Relaxed structures: C2/m Ta2Te3(20-1) on R-3m Bi(01-15)

3 cells of Ta2Te3(20-1) on 3 of Bi(01-15), with [010] along [31-4-1]; the film is strained by +0.4% and −4.5% in the plane and +2.2% along its normal. The learned potential PET-MAD placed the film on the substrate, for up to three pairs of terminations. DFT then relaxed up to 6 Å on each side of the interface, with the rest of the substrate held and the rest of the film rigid, and the same atoms of each slab alone.

The interface (36 Bi, 24 Ta and 36 Te atoms), relaxed in r2SCAN+rVV10:
96
Lattice="-6.7855 -7.6662 0 6.7855 -7.6662 0 0 0 40.32" pbc="T T F"
Bi -0.008 -11.8 7.317
Bi -2.27 -4.134 7.317
Bi 2.254 -4.134 7.317
Bi -4.532 -5.984 8.154
Bi -0.009 -5.984 8.154
Bi 4.515 -5.984 8.154
Bi -2.272 -8.577 9.261
Bi 2.252 -8.577 9.261
Bi -0.01 -0.91 9.261
Bi -0.01 -10.453 10.032
Bi -2.272 -2.787 10.032
Bi 2.252 -2.787 10.032
Bi -4.531 -5.299 11.213
Bi -0.007 -5.299 11.213
Bi 4.517 -5.299 11.213
Bi -0.006 -14.883 11.981
Bi -2.268 -7.217 11.981
Bi 2.256 -7.217 11.981
Bi -4.508 -9.479 13.592
Bi -0.013 -9.493 13.558
Bi 4.522 -9.495 13.572
Bi -2.259 -11.427 14.338
Bi 0.011 -3.757 14.293
Bi 2.248 -11.393 14.373
Bi -2.279 -6.261 15.242
Bi 2.269 -6.293 15.201
Bi 0.014 -13.929 15.295
Bi -0.008 -8.057 16.22
Bi 4.53 -8.068 16.237
Bi -4.515 -8.07 16.272
Bi 0.011 -2.953 17.226
Bi -2.229 -10.612 17.289
Bi 2.219 -10.583 17.335
Bi -2.284 -4.853 17.916
Bi 2.288 -4.903 17.885
Bi -0.003 -12.571 18.018
Te -2.206 -7.753 20.488
Te 0.05 -5.23 20.549
Te 2.303 -2.62 20.512
Te 0.688 -14.495 21.291
Te 2.939 -11.938 21.296
Te -0.803 -11.086 21.271
Te 5.211 -9.386 21.265
Te 1.464 -8.538 21.251
Te 3.733 -5.986 21.261
Ta -4.02 -8.424 22.511
Ta -1.781 -5.898 22.532
Ta 0.486 -3.333 22.514
Ta -3.236 -11.288 22.81
Ta -0.964 -8.721 22.818
Ta 1.305 -6.184 22.832
Ta -0.925 -13.184 23.172
Ta 1.332 -10.622 23.174
Ta 3.597 -8.082 23.167
Ta -2.404 -3.251 23.44
Ta -0.152 -0.703 23.445
Ta -4.67 -5.811 23.458
Te -1.102 -10.817 24.73
Te 1.168 -8.268 24.737
Te -2.609 -7.425 24.688
Te 3.433 -5.71 24.732
Te -0.342 -4.863 24.675
Te 1.918 -2.305 24.66
Te 0.313 -14.166 25.471
Te 2.575 -11.611 25.471
Te 4.836 -9.056 25.471
Te -3.047 -9.339 27.938
Te -0.786 -6.784 27.938
Te 1.476 -4.228 27.938
Te -1.626 -12.683 28.694
Te 0.636 -10.128 28.694
Te 2.898 -7.573 28.694
Te -4.656 -5.844 28.806
Te -2.394 -3.289 28.806
Te -0.133 -0.733 28.806
Ta -2.621 -7.465 29.922
Ta -0.359 -4.909 29.922
Ta 1.903 -2.354 29.922
Ta -1.782 -10.307 30.242
Ta 0.48 -7.751 30.242
Ta 2.742 -5.196 30.242
Ta 0.449 -12.194 30.635
Ta 2.711 -9.638 30.635
Ta 4.973 -7.083 30.635
Ta -5.502 -7.364 30.985
Ta -3.241 -4.809 30.985
Ta -0.979 -2.253 30.985
Te -3.456 -8.988 32.105
Te -1.194 -6.433 32.105
Te 1.068 -3.877 32.105
Te -1.966 -12.371 32.186
Te 0.296 -9.816 32.186
Te 2.558 -7.26 32.186
Te 1.701 -13.151 32.987
Te 3.963 -10.596 32.987
Te 6.225 -8.04 32.987

The slab of R-3m Bi(01-15) alone (36 Bi atoms), relaxed in r2SCAN+rVV10:
36
Lattice="-6.7855 -7.6662 0 6.7855 -7.6662 0 0 0 24" pbc="T T F"
Bi -0.008 -11.8 6.599
Bi -2.27 -4.134 6.599
Bi 2.254 -4.134 6.599
Bi -4.532 -5.984 7.435
Bi -0.009 -5.984 7.435
Bi 4.515 -5.984 7.435
Bi -2.272 -8.577 8.542
Bi 2.252 -8.577 8.542
Bi -0.01 -0.91 8.542
Bi -0.01 -10.453 9.314
Bi -2.272 -2.787 9.314
Bi 2.252 -2.787 9.314
Bi -4.531 -5.299 10.495
Bi -0.007 -5.299 10.495
Bi 4.517 -5.299 10.495
Bi -0.006 -14.883 11.262
Bi -2.268 -7.217 11.262
Bi 2.256 -7.217 11.262
Bi -4.523 -9.499 12.865
Bi 0 -9.499 12.865
Bi 4.524 -9.499 12.864
Bi -2.262 -11.454 13.56
Bi 2.261 -11.454 13.561
Bi 0 -3.787 13.561
Bi 0 -13.942 14.642
Bi -2.262 -6.275 14.642
Bi 2.261 -6.276 14.642
Bi -4.524 -8.108 15.541
Bi -0.001 -8.108 15.541
Bi 4.523 -8.108 15.541
Bi -2.261 -10.729 16.525
Bi 2.262 -10.729 16.525
Bi 0.001 -3.063 16.525
Bi 0 -12.602 17.336
Bi -2.262 -4.935 17.337
Bi 2.262 -4.935 17.336

The strained slab of C2/m Ta2Te3(20-1) alone (24 Ta and 36 Te atoms), relaxed in r2SCAN+rVV10:
60
Lattice="-6.7855 -7.6662 0 6.7855 -7.6662 0 0 0 25.6" pbc="T T F"
Te -4.467 -10.272 6.596
Te -2.205 -7.716 6.596
Te 0.057 -5.161 6.596
Te 0.676 -14.45 7.38
Te 2.938 -11.895 7.38
Te -0.805 -11.051 7.365
Te 5.2 -9.34 7.38
Te 1.456 -8.495 7.365
Te 3.718 -5.94 7.365
Ta -4.027 -8.402 8.612
Ta -1.765 -5.847 8.612
Ta 0.496 -3.291 8.612
Ta -3.243 -11.238 8.924
Ta -0.982 -8.682 8.924
Ta 1.28 -6.127 8.924
Ta -0.934 -13.141 9.277
Ta 1.328 -10.586 9.277
Ta 3.59 -8.031 9.277
Ta -4.684 -5.761 9.538
Ta -2.423 -3.206 9.539
Ta -0.161 -0.65 9.539
Te -1.108 -10.773 10.835
Te 1.154 -8.218 10.834
Te -2.62 -7.365 10.772
Te 3.416 -5.662 10.834
Te -0.358 -4.81 10.772
Te 1.904 -2.255 10.772
Te 0.304 -14.124 11.571
Te 2.566 -11.568 11.571
Te 4.828 -9.013 11.571
Te -3.056 -9.296 14.038
Te -0.794 -6.741 14.038
Te 1.468 -4.186 14.038
Te -1.634 -12.641 14.795
Te 0.628 -10.085 14.795
Te 2.89 -7.53 14.795
Te -4.664 -5.801 14.907
Te -2.403 -3.246 14.907
Te -0.141 -0.69 14.907
Ta -2.629 -7.422 16.022
Ta -0.367 -4.867 16.022
Ta 1.895 -2.311 16.022
Ta -1.79 -10.264 16.342
Ta 0.472 -7.709 16.342
Ta 2.734 -5.153 16.342
Ta 0.441 -12.151 16.736
Ta 2.703 -9.596 16.736
Ta 4.965 -7.04 16.736
Ta -5.511 -7.322 17.086
Ta -3.249 -4.766 17.086
Ta -0.987 -2.211 17.086
Te -3.464 -8.945 18.206
Te -1.202 -6.39 18.206
Te 1.06 -3.835 18.206
Te -1.974 -12.329 18.286
Te 0.288 -9.773 18.286
Te 2.55 -7.218 18.286
Te 1.693 -13.109 19.088
Te 3.955 -10.553 19.088
Te 6.217 -7.998 19.088
